Relaxed crystal structures

Tl4TeSe5 (I4/m), relaxed in r2SCAN+rVV10:
{"group": "I4/m", "cell": {"a": 9.573, "c": 5.962}, "sites": [["Tl", "8h", 0.1967, 0.4084, 0], ["Te", "2a", 0, 0, 0], ["Se", "2b", 0, 0, 0.5], ["Se", "8h", 0.0989, 0.7193, 0]]}

Ag4TeSe5 (P-1), relaxed in r2SCAN+rVV10:
{"group": "P-1", "cell": {"a": 7.423, "b": 7.421, "c": 10.424, "alpha": 96.73, "beta": 84.01, "gamma": 127.16}, "sites": [["Te", "2i", 0.3354, 0.6502, -0.0027], ["Se", "2i", 0.2958, 1.0054, 0.1358], ["Se", "2i", -0.0701, 0.3765, 0.1713], ["Se", "2i", 0.6212, 0.6252, 0.1675], ["Se", "2i", 0.2088, 0.3123, 0.4354], ["Se", "2i", 0.3267, 0.7015, 0.4254], ["Ag", "2i", -0.0323, 0.0483, 0.14], ["Ag", "2i", 0.5032, 0.1787, 0.3494], ["Ag", "2i", -0.0252, 0.7439, 0.3304], ["Ag", "2i", 0.7734, 0.0114, 0.4057]]}

Ag4TeSe5 (P-1), relaxed in r2SCAN:
{"group": "P-1", "cell": {"a": 7.46, "b": 7.464, "c": 10.595, "alpha": 97.08, "beta": 84.05, "gamma": 127.08}, "sites": [["Te", "2i", 0.3374, 0.6531, -0.0089], ["Se", "2i", 0.2996, 0.0097, 0.1386], ["Se", "2i", -0.0639, 0.3809, 0.1681], ["Se", "2i", 0.6259, 0.6291, 0.1655], ["Se", "2i", 0.2063, 0.3146, 0.4376], ["Se", "2i", 0.3295, 0.7028, 0.4265], ["Ag", "2i", -0.0301, 0.0502, 0.1404], ["Ag", "2i", 0.4937, 0.1752, 0.3532], ["Ag", "2i", -0.0371, 0.7342, 0.3288], ["Ag", "2i", 0.7738, 0.0165, 0.4039]]}

Tl4TeSe5 (P-1), relaxed in r2SCAN+rVV10:
{"group": "P-1", "cell": {"a": 6.648, "b": 7.921, "c": 12.423, "alpha": 91.37, "beta": 85.79, "gamma": 114.4}, "sites": [["Te", "2i", 0.337, 0.6676, 0.047], ["Se", "2i", 0.3353, 0.9529, 0.1535], ["Se", "2i", 0.0214, 0.392, 0.1446], ["Se", "2i", 0.647, 0.6197, 0.1375], ["Se", "2i", 0.4665, 0.6863, 0.4123], ["Se", "2i", 0.264, 0.7317, 0.5682], ["Tl", "1a", 0, 0, 0], ["Tl", "1b", 0, 0, 0.5], ["Tl", "2i", 0.3426, 0.3091, 0.3065], ["Tl", "2i", 0.0029, 0.6586, 0.3391], ["Tl", "2i", 0.7374, -0.002, 0.26]]}
